Relaxed structures: P-6m2 WC(10-10) on C2/m MgMoO4(110)

12 cells of WC(10-10) on 2 of MgMoO4(110), with [1-210] along [1-12]; the film is strained by −0.2% and −4.3% in the plane and +1.4% along its normal. The learned potential PET-MAD placed the film on the substrate, for up to three pairs of terminations. DFT then relaxed up to 6 Å on each side of the interface, with the rest of the substrate held and the rest of the film rigid, and the same atoms of each slab alone.

The interface (60 C, 24 Mg, 24 Mo, 96 O and 60 W atoms), relaxed in r2SCAN+rVV10:
264
Lattice="-5.3281 6.8432 0 -8.4453 -6.8432 0 0 0 44.8" pbc="T T F"
O -9.82 -2.013 6.502
O -2.933 -2.013 6.502
O -8.611 0.81 6.733
O -1.724 0.81 6.733
O -8.146 -4.3 6.757
O -6.587 2.544 6.757
O -5.311 -3.732 6.932
O -7.028 -1.476 6.937
O -3.752 3.111 6.932
O -5.47 5.367 6.937
Mg -10.191 -3.96 6.962
O -11.443 0.213 6.994
O -4.556 0.213 6.994
Mg -8.633 2.883 6.962
Mg -8.127 -6.355 7.129
Mg -6.568 0.488 7.129
Mo -9.841 -0.436 7.283
Mo -2.954 -0.436 7.283
Mo -6.889 -3.164 7.433
Mo -5.33 3.679 7.433
O -10.33 -3.776 8.932
O -8.772 3.067 8.932
O -9.546 -0.686 8.991
O -2.66 -0.686 8.991
O -7.826 -6.191 9.087
O -6.268 0.652 9.087
O -7.094 -3.213 9.167
O -5.536 3.63 9.167
Mo -10.571 -3.848 10.65
Mo -9.012 2.995 10.65
Mo -12.897 0.252 10.758
Mo -6.01 0.252 10.758
Mg -9.308 -0.646 11.026
Mg -2.421 -0.646 11.026
O -11.334 -0.465 11.002
O -4.447 -0.465 11.002
O -5.261 -3.311 11.113
O -7.249 -1.001 11.118
O -8.863 1.319 11.134
O -1.976 1.319 11.134
O -3.703 3.532 11.113
O -5.69 5.842 11.118
Mg -7.243 -3.056 11.2
Mg -5.685 3.787 11.2
O -9.346 -2.737 11.454
O -7.788 4.106 11.454
O -7.553 -5.031 11.656
O -5.995 1.812 11.656
O -9.128 -0.581 13.131
O -2.241 -0.581 13.131
O -7.334 -2.874 13.332
O -5.776 3.969 13.332
Mg -9.437 -2.556 13.587
Mg -7.879 4.287 13.587
Mg -7.366 -4.961 13.74
O -9.428 -4.604 13.696
O -13.152 -0.083 13.73
O -6.265 -0.084 13.73
Mg -5.808 1.882 13.74
O -7.87 2.239 13.696
O -11.429 -2.329 13.793
O -4.542 -2.329 13.793
O -10.666 1.673 13.819
O -3.779 1.673 13.819
Mo -9.094 0.965 14.062
Mo -2.208 0.965 14.062
Mo -6.138 -1.776 14.202
Mo -4.579 5.067 14.202
O -9.474 -2.321 15.588
O -7.916 4.522 15.588
O -8.836 0.556 15.734
O -1.949 0.556 15.734
O -7.118 -4.765 15.755
O -5.559 2.078 15.755
O -6.48 -1.888 15.902
O -4.921 4.955 15.902
Mo -9.816 -2.433 17.288
Mo -8.258 4.41 17.288
Mo -6.86 -5.174 17.428
Mo -5.301 1.669 17.428
O -11.412 -1.88 17.696
O -4.525 -1.88 17.696
Mg -8.588 0.752 17.75
Mg -1.701 0.752 17.75
O -10.616 0.961 17.671
O -3.729 0.961 17.671
O -8.084 -6.448 17.793
O -9.689 -4.125 17.759
O -6.525 0.395 17.793
O -8.13 2.718 17.759
Mg -6.516 -1.653 17.902
Mg -4.958 5.19 17.902
O -8.62 -1.335 18.157
O -1.733 -1.335 18.157
O -6.826 -3.628 18.359
O -5.268 3.215 18.359
O -8.401 0.822 19.834
O -1.514 0.822 19.834
O -6.607 -1.471 20.035
O -5.049 5.372 20.035
Mg -8.703 -1.152 20.303
Mg -1.829 -1.157 20.326
O -7.098 -5.527 20.375
O -8.7 -3.204 20.393
O -10.693 -0.913 20.372
O -3.82 -0.904 20.433
O -5.564 1.298 20.404
Mg -5.091 3.264 20.439
O -7.148 3.633 20.381
Mg -6.634 -3.565 20.458
O -9.933 3.08 20.531
O -3.056 3.096 20.502
Mo -9.936 -4.465 20.735
Mo -12.265 -0.368 20.842
Mo -8.366 2.367 20.763
Mo -5.4 -0.376 20.901
O -8.855 -0.939 22.314
O -9.686 -4.881 22.403
O -1.986 -1.04 22.357
O -8.097 1.981 22.439
O -6.397 -3.465 22.505
O -4.901 3.288 22.463
O -12.514 -0.471 22.556
O -5.654 -0.466 22.621
Mo -9.069 -1.032 24.04
Mo -2.182 -1.058 24.089
Mo -6.119 -3.78 24.199
Mo -4.586 3.066 24.163
Mg -9.416 -4.683 24.367
Mg -7.841 2.138 24.446
O -2.977 2.442 24.448
O -8.911 -2.728 24.495
Mg -12.652 -0.24 24.528
O -9.86 2.382 24.49
O -10.647 -0.475 24.551
O -3.747 -0.466 24.596
O -7.377 4.105 24.624
O -7.362 -5.021 24.689
Mg -5.752 -0.266 24.666
O -0.929 0.101 24.712
O -7.814 0.065 24.765
O -5.784 1.823 24.765
O -4.622 4.662 24.913
O -6.131 -2.24 25.07
C -5.782 -0.298 27.337
C -8.232 -6.019 27.416
C -10.008 -3.737 27.405
C -4.012 -2.586 27.448
C -11.79 -1.442 27.448
C -7.584 1.989 27.369
C -6.132 -4.302 27.455
C -7.92 -2.016 27.47
C -1.904 -0.881 27.456
C -9.68 0.255 27.477
C -3.676 1.413 27.465
C -5.443 3.681 27.488
W -8.073 -4.016 28.103
W -5.962 -2.299 28.063
W -9.848 -1.737 28.106
W -3.852 -0.587 28.08
W -7.729 -0.023 28.07
W -11.629 0.549 28.108
W -1.73 1.119 28.093
W -5.626 1.691 28.078
W -9.51 2.259 28.083
W -3.506 3.4 28.107
W -7.399 3.97 28.089
W -5.289 5.685 28.112
C -9.124 -4.871 29.804
C -7.011 -3.152 29.801
C -10.901 -2.59 29.812
C -4.907 -1.446 29.786
C -8.788 -0.875 29.808
C -12.679 -0.306 29.812
C -2.795 0.261 29.806
C -6.68 0.834 29.784
C -10.565 1.408 29.813
C -4.569 2.542 29.81
C -8.456 3.114 29.798
C -6.346 4.822 29.812
W -7.182 -5.153 30.661
W -5.071 -3.44 30.654
W -8.957 -2.873 30.659
W -2.962 -1.732 30.656
W -6.846 -1.16 30.651
W -10.733 -0.592 30.663
W -0.849 -0.022 30.661
W -4.738 0.549 30.653
W -8.621 1.12 30.654
W -2.624 2.258 30.66
W -6.513 2.828 30.656
W -4.4 4.539 30.663
C -8.237 -6.011 32.345
C -6.126 -4.3 32.345
C -10.013 -3.729 32.345
C -4.015 -2.589 32.345
C -7.902 -2.019 32.345
C -11.79 -1.448 32.345
C -1.903 -0.878 32.345
C -5.791 -0.308 32.345
C -9.678 0.262 32.345
C -3.68 1.403 32.345
C -7.567 1.973 32.345
C -5.455 3.684 32.345
W -8.07 -4.012 33.201
W -5.959 -2.301 33.201
W -9.847 -1.731 33.201
W -3.848 -0.59 33.201
W -7.735 -0.02 33.201
W -11.623 0.55 33.201
W -1.737 1.121 33.201
W -5.624 1.691 33.201
W -9.511 2.261 33.201
W -3.513 3.402 33.201
W -7.4 3.972 33.201
W -5.289 5.683 33.201
C -9.128 -4.868 34.898
C -7.017 -3.157 34.898
C -10.904 -2.587 34.898
C -4.905 -1.446 34.898
C -8.793 -0.876 34.898
C -12.68 -0.306 34.898
C -2.794 0.264 34.898
C -6.681 0.835 34.898
C -10.569 1.405 34.898
C -4.57 2.545 34.898
C -8.457 3.116 34.898
C -6.346 4.826 34.898
W -7.183 -5.15 35.765
W -5.072 -3.44 35.765
W -8.959 -2.869 35.765
W -2.961 -1.729 35.765
W -6.848 -1.159 35.765
W -10.735 -0.588 35.765
W -0.849 -0.018 35.765
W -4.737 0.552 35.765
W -8.624 1.123 35.765
W -2.625 2.263 35.765
W -6.513 2.833 35.765
W -4.401 4.544 35.765
C -8.241 -6.006 37.472
C -6.13 -4.296 37.472
C -10.017 -3.725 37.472
C -4.018 -2.585 37.472
C -7.906 -2.014 37.472
C -11.793 -1.444 37.472
C -1.907 -0.874 37.472
C -5.794 -0.304 37.472
C -9.682 0.267 37.472
C -3.683 1.407 37.472
C -7.57 1.977 37.472
C -5.459 3.688 37.472
W -8.072 -4.008 38.241
W -5.96 -2.297 38.241
W -9.848 -1.727 38.241
W -3.849 -0.586 38.241
W -7.736 -0.016 38.241
W -11.624 0.554 38.241
W -1.738 1.124 38.241
W -5.625 1.695 38.241
W -9.512 2.265 38.241
W -3.514 3.405 38.241
W -7.401 3.976 38.241
W -5.29 5.686 38.241

The strained slab of P-6m2 WC(10-10) alone (60 C and 60 W atoms), relaxed in r2SCAN+rVV10:
120
Lattice="-5.3281 6.8432 0 -8.4453 -6.8432 0 0 0 24" pbc="T T F"
C -8.239 -6.012 6.583
C -6.127 -4.301 6.583
C -10.015 -3.731 6.583
C -4.016 -2.59 6.583
C -7.904 -2.02 6.583
C -11.791 -1.45 6.583
C -1.905 -0.879 6.583
C -5.792 -0.309 6.583
C -9.679 0.261 6.583
C -3.681 1.402 6.583
C -7.568 1.972 6.583
C -5.457 3.683 6.583
W -8.071 -4.015 7.24
W -5.96 -2.305 7.24
W -9.847 -1.735 7.24
W -3.848 -0.594 7.24
W -7.736 -0.024 7.24
W -11.623 0.547 7.24
W -1.737 1.117 7.24
W -5.624 1.687 7.24
W -9.512 2.257 7.24
W -3.513 3.398 7.24
W -7.401 3.968 7.24
W -5.289 5.679 7.24
C -9.127 -4.871 8.952
C -7.015 -3.16 8.952
C -10.903 -2.59 8.952
C -4.904 -1.45 8.952
C -8.791 -0.879 8.952
C -12.679 -0.309 8.952
C -2.793 0.261 8.952
C -6.68 0.831 8.952
C -10.567 1.402 8.952
C -4.569 2.542 8.952
C -8.456 3.112 8.952
C -6.345 4.823 8.952
W -7.183 -5.156 9.806
W -5.072 -3.446 9.806
W -8.959 -2.875 9.806
W -2.96 -1.735 9.806
W -6.848 -1.165 9.806
W -10.735 -0.594 9.806
W -0.849 -0.024 9.806
W -4.736 0.546 9.806
W -8.624 1.117 9.806
W -2.625 2.257 9.806
W -6.512 2.827 9.806
W -4.401 4.538 9.806
C -8.238 -6.013 11.493
C -6.127 -4.302 11.493
C -10.014 -3.732 11.493
C -4.015 -2.591 11.493
C -7.903 -2.021 11.493
C -11.79 -1.451 11.493
C -1.904 -0.88 11.493
C -5.792 -0.31 11.493
C -9.679 0.26 11.493
C -3.68 1.401 11.493
C -7.567 1.971 11.493
C -5.456 3.682 11.493
W -8.071 -4.014 12.35
W -5.96 -2.303 12.35
W -9.847 -1.733 12.35
W -3.849 -0.593 12.35
W -7.736 -0.022 12.35
W -11.623 0.548 12.35
W -1.737 1.118 12.35
W -5.625 1.688 12.35
W -9.512 2.259 12.35
W -3.513 3.399 12.35
W -7.401 3.97 12.35
W -5.289 5.68 12.35
C -9.129 -4.87 14.046
C -7.017 -3.16 14.046
C -10.905 -2.589 14.046
C -4.906 -1.449 14.046
C -8.794 -0.878 14.046
C -12.681 -0.308 14.046
C -2.795 0.262 14.046
C -6.682 0.832 14.046
C -10.569 1.402 14.046
C -4.571 2.543 14.046
C -8.458 3.113 14.046
C -6.347 4.824 14.046
W -7.184 -5.153 14.914
W -5.072 -3.442 14.914
W -8.96 -2.872 14.914
W -2.961 -1.731 14.914
W -6.849 -1.161 14.914
W -10.736 -0.591 14.914
W -0.85 -0.02 14.914
W -4.737 0.55 14.914
W -8.625 1.12 14.914
W -2.626 2.261 14.914
W -6.513 2.831 14.914
W -4.402 4.542 14.914
C -8.242 -6.009 16.621
C -6.13 -4.298 16.621
C -10.018 -3.728 16.621
C -4.019 -2.587 16.621
C -7.906 -2.017 16.621
C -11.794 -1.446 16.621
C -1.908 -0.876 16.621
C -5.795 -0.306 16.621
C -9.682 0.264 16.621
C -3.684 1.405 16.621
C -7.571 1.975 16.621
C -5.46 3.686 16.621
W -8.072 -4.01 17.39
W -5.961 -2.3 17.39
W -9.848 -1.729 17.39
W -3.85 -0.589 17.39
W -7.737 -0.018 17.39
W -11.624 0.552 17.39
W -1.738 1.122 17.39
W -5.626 1.692 17.39
W -9.513 2.263 17.39
W -3.514 3.403 17.39
W -7.402 3.973 17.39
W -5.29 5.684 17.39
